Relaxed point defects in Y3GeTe2 (Immm)

Each is one defect in a periodic cell, named by the atoms that it adds and removes. Nearby atoms may have rearranged, and its site needn't be the most stable one. Unless it was free, the lattice is the bulk crystal's, which may come from another functional.

One Te vacancy (Ge8Te15Y24), relaxed in r2SCAN+rVV10:
47
Lattice="-8.5192 6.0319 0 0 12.0637 0 0 24.1275 -13.0152" pbc="T T T"
Ge -4.263 27.15 -12.996
Y -8.445 30.159 -12.979
Y -4.333 30.159 -12.979
Y -0.004 30.159 -13.005
Ge -8.516 33.168 -12.996
Ge -4.263 33.168 -12.996
Y -4.256 36.191 -13.005
Ge -8.516 39.214 -12.996
Y -2.13 27.143 -11.104
Y -6.389 27.22 -11.081
Y -6.389 33.098 -11.081
Y -2.13 33.175 -11.104
Te -2.107 24.127 -10.766
Te -2.153 30.159 -10.766
Te -6.389 36.191 -10.776
Te -4.266 21.102 -8.764
Te -8.513 27.153 -8.764
Te -4.266 27.153 -8.764
Te -8.513 33.166 -8.764
Y -8.506 24.127 -8.439
Y -4.273 24.127 -8.439
Y -8.504 30.159 -8.443
Y -4.274 30.159 -8.443
Y -2.13 15.08 -6.519
Ge -6.389 18.096 -6.531
Ge -2.145 18.096 -6.54
Y -6.389 21.101 -6.513
Y -2.13 21.112 -6.519
Ge -6.389 24.127 -6.509
Ge -2.115 24.127 -6.54
Y -6.389 27.154 -6.513
Y -4.235 12.064 -4.619
Y -0.005 12.064 -4.61
Y -4.255 18.096 -4.61
Y -0.025 18.096 -4.619
Te -8.518 15.076 -4.25
Te -4.261 15.076 -4.25
Te -8.518 21.115 -4.25
Te -4.261 21.115 -4.25
Te -6.389 12.064 -2.257
Te -6.389 18.096 -2.286
Te -2.157 6.032 -2.222
Te -2.103 12.064 -2.222
Y -6.389 9.038 -1.875
Y -2.13 9.048 -1.884
Y -6.389 15.09 -1.875
Y -2.13 15.08 -1.884
